Crystal record: PtCuPO2 (Cmc21)

PtCuPO2 was modelled from PtCuPS2 (Cmc21; itself a constructed crystal) by replacing S by O.

How was it computed?
We optimised the atoms and lattice with plane-wave r2SCAN in VASP, keeping the symmetry. For comparison we relaxed it with PBEsol (VASP) and the machine-learned potential MACE-MPA-0.

Computing times, on virtual CPUs of a shared Intel Xeon server
Method | k-points | One run
r2SCAN (VASP) | 7×5×7 | 2.9 min on 4 CPUs
PBEsol (VASP) | 7×5×7 | 2.7 min on 1 CPU
MACE-MPA-0 | n/a | under 1 s on 1 CPU
One run is the wall time to compute the 10-atom cell from scratch, at fixed geometry with those k-points, plus any analysis of its bands, orbitals and charges, which differs between methods.

An atom moved by 1.0 Å as the cell relaxed, so its bonds may not be those that it was built with. The formation energy's elemental references include orthorhombic P.

What does the calculation predict?
Method | Formation energy (eV/atom) | Volume per atom (Å³) | Bulk modulus (GPa) | Shear modulus (GPa)
r2SCAN | −0.974 | 13.34 | 128 | 44
PBEsol | −0.886 | 13.20 | 126 | 42
MACE-MPA-0 | −0.850 | 14.24 | 64 | 19

It has no band gap in r2SCAN.

What is known of its stability?
At 0 K, PBEsol finds no imaginary vibration at the zone centre.

Where are the atoms?
The crystal is orthorhombic (Cmc21). Its primitive cell in JSON:
{"lattice_angstrom": [[3.3655, 0.0, 0.0], [0.0, 0.0, 5.2264], [1.6827, -7.5864, 0.0]], "species": ["P", "P", "O", "O", "O", "O", "Cu", "Cu", "Pt", "Pt"], "fractional": [[0.2776, 0.9812, 0.4447], [0.7224, 0.4812, 0.5553], [0.0861, 0.1183, 0.8277], [0.9139, 0.6183, 0.1723], [0.3584, 0.16, 0.2832], [0.6416, 0.66, 0.7168], [0.001, 0.3699, 0.998], [0.999, 0.8699, 0.002], [0.3196, 0.5634, 0.3607], [0.6804, 0.0634, 0.6393]]}